Relaxed surfaces of CoFe4Sb2Te2 (Cm)

Miller indices refer to the conventional cell with roughly a = 13.3 Å, b = 4.0 Å, c = 9.4 Å, beta = 135.0°. A slab's termination, or an adsorbate's site, needn't be the most stable one. Unless it was free, the lattice is the bulk crystal's, which may come from another functional.

A (001) slab (2 Co, 8 Fe, 4 Sb and 4 Te atoms, net moment 26.1 μB), relaxed in r2SCAN with the first 7 atoms held:
18
Lattice="3.9898 0 0 -1.9949 6.655 0 0 0 25.64" pbc="T T F"
Te 0 2.367 10.735
Fe 1.995 0.492 11.079
Te 1.995 5.324 11.858
Sb 1.995 1.321 13.782
Fe 1.995 6.168 14.465
Sb 0 4.327 14.757
Fe 0 1.653 15.582
Sb 0 1.171 7.127
Fe 0 6.217 7.942
Sb 1.995 4.422 7.983
Fe 1.995 1.732 8.951
Co 1.995 6.65 9.542
Fe 0 5 9.958
Co 0 6.652 16.114
Fe 1.995 4.944 16.565
Te 1.995 2.336 17.511
Fe 0 0.438 17.618
Te 0 5.457 18.499

A (20-1) slab (2 Co, 8 Fe, 4 Sb and 4 Te atoms, net moment 26 μB), relaxed in r2SCAN with the first 8 atoms held:
18
Lattice="3.9898 0 0 -1.9949 6.6417 0 0 0 25.6366" pbc="T T F"
Fe 0 5.02 9.967
Sb 0 2.316 10.791
Fe 1.995 0.515 11.119
Te 1.995 5.361 11.842
Sb 1.995 1.335 13.795
Fe 1.995 6.154 14.505
Te 0 4.232 14.797
Fe 0 1.624 15.636
Sb 0 1.292 7.198
Te 1.995 4.401 7.96
Fe 0 6.268 7.969
Fe 1.995 1.782 9.01
Co 1.995 6.612 9.514
Co 0 6.579 16.111
Fe 1.995 4.961 16.621
Sb 1.995 2.265 17.503
Fe 0 0.459 17.696
Te 0 5.555 18.599

A (31-1) slab (4 Co, 16 Fe, 8 Sb and 8 Te atoms, net moment 51.9 μB), relaxed in r2SCAN with the first 16 atoms held:
36
Lattice="6.9348 0 0 -1.7331 8.7807 0 0 0 27.1933" pbc="T T F"
Fe 4.135 8.686 11.365
Te 1.149 3.954 11.506
Co 5.824 2.51 11.854
Sb 3.569 1.063 12.207
Fe 5.668 5.061 12.345
Fe 3.647 3.808 12.622
Sb 3.349 6.504 12.932
Te 0.079 0.941 13.676
Fe -0.169 3.673 13.975
Fe 4.72 2.399 14.261
Te 0.001 6.447 14.403
Co 4.677 5.003 14.75
Sb 2.421 3.555 15.103
Fe 4.521 7.554 15.241
Fe 2.499 6.301 15.518
Sb 3.935 0.216 15.828
Sb 5.48 0.959 7.355
Te 2.015 1.546 8.517
Sb 2.95 7.598 8.996
Co 0.001 0.031 9.214
Fe -0.253 2.378 9.582
Fe 4.428 1.363 9.77
Sb 4.534 4.021 10.047
Te -0.56 7.209 10.757
Fe 1.073 1.133 11.141
Fe -0.161 8.185 16.589
Te 5.67 3.351 16.653
Fe 5.503 6.051 16.903
Fe 6.369 0.547 17.063
Fe 3.426 4.816 17.167
Co 3.425 7.334 17.552
Sb 1.113 6.031 18.054
Fe 1.536 8.636 18.331
Fe -1.258 7.789 18.635
Te 1.33 1.468 18.714
Te 4.319 5.76 19.464

A (11-3) slab (5 Co, 20 Fe, 10 Sb and 10 Te atoms, net moment 65.9 μB), relaxed in r2SCAN with the first 18 atoms held:
45
Lattice="6.9475 0 0 -2.8525 11.6389 0 0 0 26.0151" pbc="T T F"
Te 0.537 2.201 11.502
Fe -2.438 11.076 11.765
Fe 5.116 3.525 12.003
Co 5.205 0.934 12.128
Sb 4.765 8.401 12.1
Te 2.798 5.109 12.154
Fe 2.46 9.934 12.333
Fe 3.087 2.373 12.593
Sb 0.124 11.236 12.882
Te -0.609 5.34 13.683
Fe 6.216 2.575 13.946
Fe 3.971 6.663 14.183
Co 4.059 4.072 14.309
Te 1.652 8.248 14.335
Sb 3.619 11.54 14.28
Fe 4.167 1.433 14.513
Fe 1.942 5.512 14.774
Sb 1.831 2.735 15.062
Te -0.387 7.47 7.06
Te 2.265 10.405 7.764
Fe 4.392 8.727 7.923
Co 4.483 6.347 8.054
Sb 2.262 5.249 8.389
Fe 2.059 7.82 8.419
Te -1.259 10.726 9.251
Fe -1.185 7.915 9.686
Fe 6.155 0.295 9.89
Sb -1.148 5.272 9.913
Te 4.048 1.99 9.975
Fe 3.568 6.876 10.138
Co 3.387 9.46 10.06
Fe 1.251 10.784 10.397
Sb 1.202 8.038 10.915
Fe 5.253 5.403 16.051
Fe 3.232 9.625 16.13
Co 3.073 7.162 16.367
Sb 5.083 2.789 16.518
Fe -1.444 7.683 16.471
Fe 3.038 4.643 16.642
Te -1.076 10.2 16.861
Fe 1.136 8.668 17.003
Sb 0.723 6.003 17.282
Fe 4.035 8.708 18.141
Sb 4.364 6.109 18.449
Te 2.215 10.484 18.491

A (111) slab (4 Co, 16 Fe, 8 Sb and 8 Te atoms, net moment 51.6 μB), relaxed in r2SCAN with the first 18 atoms held:
36
Lattice="6.9475 0 0 1.7299 8.7713 0 0 0 26.9598" pbc="T T F"
Fe 8.576 8.658 11.138
Co 7.519 6.307 11.442
Fe 6.481 3.882 11.69
Te 6.257 8.342 12.698
Fe 5.401 5.694 12.825
Te 2.851 6.798 12.768
Sb 4.145 3.201 12.928
Fe 1.583 4.327 12.885
Sb 0.693 1.778 13.084
Fe 7.431 6.161 14.032
Co 6.373 3.811 14.336
Fe 5.335 1.386 14.584
Te 5.112 5.846 15.592
Fe 4.256 3.198 15.719
Te 1.706 4.301 15.662
Sb 2.999 0.704 15.822
Fe 0.437 1.831 15.779
Sb 8.225 8.053 15.978
Sb 6.701 7.803 7.128
Sb 2.355 6.747 7.159
Co 8.551 8.672 8.734
Fe 7.532 6.229 9.023
Te 2.174 0.472 9.68
Te 5.684 2.027 9.753
Fe 2.732 6.842 9.974
Fe 6.478 8.262 9.95
Sb 5.211 5.687 10.055
Sb 1.794 4.196 10.18
Fe 6.353 3.696 16.868
Co 5.303 1.357 17.065
Fe 1.044 0.347 17.694
Fe 1.974 2.612 17.672
Fe 3.451 0.919 18.551
Fe 6.762 2.095 18.741
Te 4.472 3.399 18.746
Te 1.494 0.773 20.234

A (22-1) slab (6 Co, 24 Fe, 12 Sb and 12 Te atoms, net moment 79.3 μB), relaxed in r2SCAN with the first 20 atoms held:
54
Lattice="6.9475 0 0 0.023 13.2833 0 0 0 25.6511" pbc="T T F"
Sb 0.693 4.325 10.868
Fe 1.022 12.767 10.962
Te 1.706 7.919 11.169
Sb 3.584 11.942 11.73
Fe 4.256 7.122 11.934
Te 4.527 2.402 12.018
Fe 5.335 5.009 12.259
Co 5.789 0.041 12.397
Fe 6.285 8.264 12.542
Sb 0.132 10.967 12.778
Fe 0.437 6.126 12.873
Te 1.121 1.279 13.08
Sb 2.999 5.301 13.641
Fe 3.672 0.481 13.845
Te 3.966 9.045 13.929
Fe 4.774 11.651 14.17
Co 5.228 6.683 14.308
Fe 5.701 1.623 14.453
Sb 6.495 4.327 14.689
Fe 6.824 12.769 14.784
Te 2.419 7.266 7.081
Sb 5.078 12.153 7.762
Te 5.839 2.43 8.127
Fe 4.823 7.081 8.399
Fe 6.379 5.095 8.645
Fe 0.348 8.046 8.682
Co 0.108 0.149 8.768
Sb 0.94 10.884 8.766
Te 2.27 1.542 9.019
Fe 1.641 6.106 9.213
Fe 2.95 12.407 9.225
Fe 4.816 0.608 9.945
Sb 4.017 5.094 9.933
Te 5.077 9.07 10.079
Fe 5.853 11.741 10.325
Co 6.281 6.651 10.523
Fe 6.897 1.703 10.636
Te 0.472 8.014 15.13
Sb 2.303 11.738 15.157
Fe 3.02 7.147 15.708
Te 3.239 2.281 15.932
Fe 4.09 4.97 16.122
Co 4.631 13.19 16.088
Fe 4.984 8.355 16.369
Sb 6.101 10.941 16.538
Fe 6.169 6.147 16.611
Fe 5.581 3.014 16.683
Fe 2.444 0.072 17.232
Te 6.829 0.855 17.243
Fe 3.656 11.269 17.267
Sb 1.757 5.443 17.439
Co 4.02 6.651 17.85
Te 3.041 8.945 18.205
Sb 5.433 4.69 18.645

A (11-1) slab (3 Co, 12 Fe, 6 Sb and 6 Te atoms, net moment 40.2 μB), relaxed in r2SCAN with the first 9 atoms held:
27
Lattice="6.9348 0 0 0.5623 6.9247 0 0 0 24.5386" pbc="T T F"
Sb 6.792 3.41 10.812
Co 1.185 1.066 11.071
Te 2.937 5.607 11.385
Sb 6.427 6.903 12.089
Fe 2.177 3.11 12.341
Fe 3.274 0.985 12.609
Fe 7.09 2.191 13.237
Fe 1.229 0.048 13.518
Te 4.592 3.205 13.726
Sb 5.974 2.379 7.173
Te 1.702 4.77 7.559
Co 6.9 0.1 7.683
Sb 5.266 5.974 8.473
Fe 1.062 2.309 8.747
Fe 2.617 6.855 8.995
Fe 5.984 1.145 9.59
Te 3.447 2.127 9.905
Fe 0.592 5.846 9.876
Co 2.257 2.108 14.599
Sb 0.96 4.509 14.697
Te 4.171 6.741 15.084
Fe 3.42 4.347 15.756
Sb 6.996 1.216 15.905
Fe 5.822 3.735 16.207
Fe 4.111 2.035 16.297
Fe 1.88 2.922 16.897
Te 4.066 3.769 18.264

A (201) slab (4 Co, 16 Fe, 8 Sb and 8 Te atoms, net moment 52.1 μB), relaxed in r2SCAN with the first 14 atoms held:
36
Lattice="3.9898 0 0 -1.9949 14.8642 0 0 0 27.647" pbc="T T F"
Te 0 1.547 11.586
Fe 0 4.285 12.062
Co 1.995 5.924 12.389
Fe 0 7.653 12.631
Sb 0 10.414 13.087
Fe 1.995 12.191 13.648
Sb 0 14.115 13.845
Te 1.995 3.691 13.913
Fe 0 5.67 14.03
Te 1.995 7.501 14.56
Fe 1.995 10.239 15.035
Co 0 11.878 15.363
Fe 1.995 13.606 15.604
Sb 0 1.504 16.061
Sb 1.995 13.433 7.251
Sb 0 2.047 7.835
Fe 1.995 0.261 7.9
Fe 0 13.15 9.161
Co 1.995 14.829 9.513
Fe 1.995 1.807 9.723
Sb 1.995 4.606 10.005
Fe 0 6.23 10.718
Sb 1.995 8.038 10.739
Te 1.995 12.461 10.831
Fe 0 14.602 11.057
Fe 1.995 3.261 16.634
Sb 0 5.271 16.806
Te 0 9.764 16.992
Fe 1.995 11.639 16.957
Te 0 13.385 17.648
Fe 1.995 1.257 17.983
Co 0 3 18.271
Fe 1.995 4.766 18.492
Fe 1.995 2.8 19.805
Te 0 0.925 19.953
Te 0 4.785 20.307
